Relaxed crystal structures

Sm2MnSbO7 (Imma), relaxed in r2SCAN+U:
{"group": "Imma", "cell": {"a": 7.164, "b": 7.488, "c": 10.403}, "sites": [["Sm", "4a", 0, 0, 0], ["Sm", "4c", 0.25, 0.25, 0.25], ["Mn", "4d", 0.25, 0.25, 0.75], ["Sb", "4b", 0, 0, 0.5], ["O", "4e", 0, 0.25, 0.1221], ["O", "4e", 0, 0.25, 0.4257], ["O", "4e", 0, 0.25, 0.8268], ["O", "16j", 0.2034, 0.0351, 0.6249]]}

SmMnO3 (P63cm), relaxed in r2SCAN+U:
{"group": "P6_3cm", "cell": {"a": 6.281, "c": 11.549}, "sites": [["Sm", "2a", 0, 0, 0.274], ["Sm", "4b", "1/3", "2/3", 0.23], ["Mn", "6c", 0.3339, 0, -0.0016], ["O", "6c", 0.3075, 0, 0.1595], ["O", "6c", 0.6417, 0, 0.3375], ["O", "2a", 0, 0, 0.478], ["O", "4b", "1/3", "2/3", 0.0158]]}

SmMnO3 (P63cm), relaxed in HSE06:
{"group": "P6_3cm", "cell": {"a": 6.273, "c": 11.492}, "sites": [["Sm", "2a", 0, 0, 0.274], ["Sm", "4b", "1/3", "2/3", 0.23], ["Mn", "6c", 0.334, 0, -0.0015], ["O", "6c", 0.3084, 0, 0.1593], ["O", "6c", 0.6425, 0, 0.338], ["O", "2a", 0, 0, 0.4782], ["O", "4b", "1/3", "2/3", 0.0157]]}

Sm2MnO4 (I4/mmm), relaxed in r2SCAN+U:
{"group": "I4/mmm", "cell": {"a": 4.034, "c": 11.799}, "sites": [["Sm", "4e", 0, 0, 0.3496], ["Mn", "2a", 0, 0, 0], ["O", "4c", 0, 0.5, 0], ["O", "4d", 0, 0.5, 0.25]]}
